Relaxed point defects in Se5Y3In (P21/m)

Each is one defect in a periodic cell, named by the atoms that it adds and removes. Nearby atoms may have rearranged, and its site needn't be the most stable one. Unless it was free, the lattice is the bulk crystal's, which may come from another functional.

One Se vacancy (In8Se39Y24), relaxed in r2SCAN+rVV10:
71
Lattice="7.474 -8.2397 -0.0991 7.474 8.2397 -0.0991 14.6116 0 16.2247" pbc="T T T"
Se 9.052 -5.083 0.117
Se 8.829 -0.909 0.112
Se 8.829 2.969 0.112
Se 1.578 -1.097 0.217
In 4.266 -0.566 1.159
In 4.266 2.626 1.159
In 11.595 -1.042 1.439
In 11.595 3.102 1.439
Y 15.494 1.03 1.599
Y 7.955 -3.066 1.73
Y 7.955 5.126 1.73
Y 7.864 1.03 1.859
Se 14.209 -1.019 3.239
Se 14.209 3.079 3.239
Se 10.324 -3.113 3.332
Se 10.238 1.03 3.343
Se 10.324 5.173 3.332
Se 10.328 -7.21 3.37
Se 6.703 -1.056 3.425
Se 6.703 3.116 3.425
Y 12.878 -3.088 5.1
Y 16.657 -1.039 5.116
Y 12.922 1.03 5.098
Y 16.657 3.098 5.116
Y 12.878 5.148 5.1
Y 12.891 -7.21 5.166
Y 9.171 -1.049 5.233
Y 9.171 3.109 5.233
Se 15.316 -3.074 6.413
Se 11.675 -1.013 6.434
Se 19.134 -1.046 6.371
Se 15.34 1.03 6.401
Se 11.675 3.073 6.434
Se 15.316 5.134 6.413
Se 11.66 -5.134 6.47
Se 7.869 1.03 6.526
Se 21.675 -1.028 9.513
Se 14.201 -5.152 9.613
Se 17.851 -3.079 9.608
Se 14.216 -1.029 9.605
Se 17.856 1.03 9.585
Se 14.216 3.089 9.605
Se 17.851 5.139 9.608
Se 10.421 1.03 9.691
Y 20.36 -3.105 10.79
Y 20.353 1.03 10.794
Y 16.634 -5.164 10.916
Y 12.886 -3.075 10.889
Y 16.625 -1.01 10.946
Y 12.923 1.03 10.927
Y 16.625 3.07 10.946
Y 16.634 7.224 10.916
Se 22.807 1.03 12.644
Se 19.273 -5.162 12.675
Se 22.764 -3.074 12.652
Se 19.184 -1.034 12.682
Se 19.184 3.094 12.682
Se 19.273 7.221 12.675
Se 15.29 -3.106 12.751
Se 15.376 1.03 12.811
Y 21.619 -5.162 14.341
Y 21.561 -1.037 14.27
Y 21.561 3.097 14.27
Y 14.145 -1.018 14.44
In 25.337 -3.012 14.484
In 25.37 1.03 14.498
In 17.863 -3.168 14.583
In 19.069 1.03 14.797
Se 28.059 1.03 15.866
Se 20.513 -3.083 15.959
Se 20.513 5.143 15.959
